Relaxed surfaces of Ga2SiO5 (Pnnm)

Miller indices refer to the conventional cell with roughly a = 7.7 Å, b = 7.9 Å, c = 5.9 Å. A slab's termination, or an adsorbate's site, needn't be the most stable one. Unless it was free, the lattice is the bulk crystal's, which may come from another functional.

A (010) slab (8 Ga, 20 O and 4 Si atoms), relaxed in r2SCAN with the first 12 atoms held:
32
Lattice="5.9862 0 0 0 7.7331 0 0 0 22.0954" pbc="T T F"
O 0 6.54 9.612
O 2.993 6.723 9.801
Si 0 5.002 10.27
Ga 2.993 5.029 10.363
O 1.651 1.01 10.878
O 4.335 1.01 10.878
O 1.342 4.876 11.218
O 4.645 4.876 11.218
Ga 0 1.163 11.732
Si 2.993 1.135 11.825
O 0 2.856 12.295
O 2.993 2.673 12.484
O 1.346 2.878 7.076
O 4.64 2.878 7.076
Ga 2.993 2.714 7.822
Si 0 2.746 7.921
O 2.993 0.846 8.224
O 0 1.162 8.632
Ga 1.547 0.107 9.194
Ga 4.439 0.107 9.194
O 0 3.856 9.155
O 2.993 3.566 9.395
O 0 7.432 12.7
Ga 1.446 3.974 12.901
Ga 4.54 3.974 12.901
O 2.993 7.723 12.94
O 2.993 5.029 13.464
O 0 4.713 13.872
Si 2.993 6.613 14.174
Ga 0 6.581 14.273
O 1.647 6.745 15.019
O 4.339 6.745 15.019

A (010) slab with H added as an adsorbate (8 Ga, 1 H, 20 O and 4 Si atoms), relaxed in r2SCAN with the first 18 atoms held:
33
Lattice="5.9862 0 0 0 7.7331 0 0 0 22.0954" pbc="T T F"
O 1.346 2.878 5.826
O 4.64 2.878 5.826
Ga 2.993 2.714 6.572
Si 0 2.746 6.671
O 2.993 0.846 6.974
O 0 1.162 7.382
Ga 1.547 0.107 7.944
Ga 4.439 0.107 7.944
O 0 3.856 7.905
O 2.993 3.566 8.145
O 0 6.54 8.362
O 2.993 6.723 8.551
Si 0 5.002 9.02
Ga 2.993 5.029 9.113
O 1.651 1.01 9.628
O 4.335 1.01 9.628
O 1.342 4.876 9.968
O 4.645 4.876 9.968
Ga 5.98 1.167 10.527
Si 2.996 1.202 10.589
H 0.727 6.72 10.951
O 3.004 2.702 11.295
O 5.978 2.701 11.442
O 0.088 7.273 11.429
O 2.996 0.023 11.683
Ga 4.541 3.987 11.741
Ga 1.471 3.936 11.777
O 3.015 5.134 12.294
O 0.016 4.785 12.685
Si 3.023 6.7 12.96
Ga 0.032 6.542 13.236
O 1.688 6.909 13.831
O 4.369 6.953 13.8

A (010) slab with H added as an adsorbate (8 Ga, 1 H, 20 O and 4 Si atoms), relaxed in r2SCAN with the first 18 atoms held:
33
Lattice="5.9862 0 0 0 7.7331 0 0 0 22.0954" pbc="T T F"
O 1.346 2.878 5.826
O 4.64 2.878 5.826
Ga 2.993 2.714 6.572
Si 0 2.746 6.671
O 2.993 0.846 6.974
O 0 1.162 7.382
Ga 1.547 0.107 7.944
Ga 4.439 0.107 7.944
O 0 3.856 7.905
O 2.993 3.566 8.145
O 0 6.54 8.362
O 2.993 6.723 8.551
Si 0 5.002 9.02
Ga 2.993 5.029 9.113
O 1.651 1.01 9.628
O 4.335 1.01 9.628
O 1.342 4.876 9.968
O 4.645 4.876 9.968
Si 2.997 1.235 10.549
Ga 5.984 1.048 10.602
O 3.005 2.737 11.257
O 5.977 2.699 11.336
O 5.877 7.261 11.474
Ga 1.436 3.923 11.711
Ga 4.548 3.952 11.688
O 2.999 0.139 11.75
O 3.026 5.176 12.237
O 5.967 4.694 12.763
Si 2.934 6.701 12.853
Ga 0.102 6.5 13.044
O 1.696 6.866 13.862
O 4.317 6.933 13.853
H 4.136 6.729 14.781

A (010) slab (8 Ga, 20 O and 4 Si atoms), relaxed in r2SCAN with the first 18 atoms held:
32
Lattice="5.9862 0 0 0 7.7331 0 0 0 22.0954" pbc="T T F"
O 1.346 2.878 5.826
O 4.64 2.878 5.826
Ga 2.993 2.714 6.572
Si 0 2.746 6.671
O 2.993 0.846 6.974
O 0 1.162 7.382
Ga 1.547 0.107 7.944
Ga 4.439 0.107 7.944
O 0 3.856 7.905
O 2.993 3.566 8.145
O 0 6.54 8.362
O 2.993 6.723 8.551
Si 0 5.002 9.02
Ga 2.993 5.029 9.113
O 1.651 1.01 9.628
O 4.335 1.01 9.628
O 1.342 4.876 9.968
O 4.645 4.876 9.968
Ga 0 0.996 10.616
Si 2.993 1.144 10.585
O 0 2.678 11.286
O 2.993 2.661 11.304
O 0 7.186 11.404
Ga 1.44 3.933 11.665
Ga 4.546 3.933 11.665
O 2.993 7.727 11.702
O 2.993 5.021 12.215
O 0 4.663 12.649
Si 2.993 6.599 12.923
Ga 0 6.504 13.069
O 1.65 6.739 13.779
O 4.336 6.739 13.779
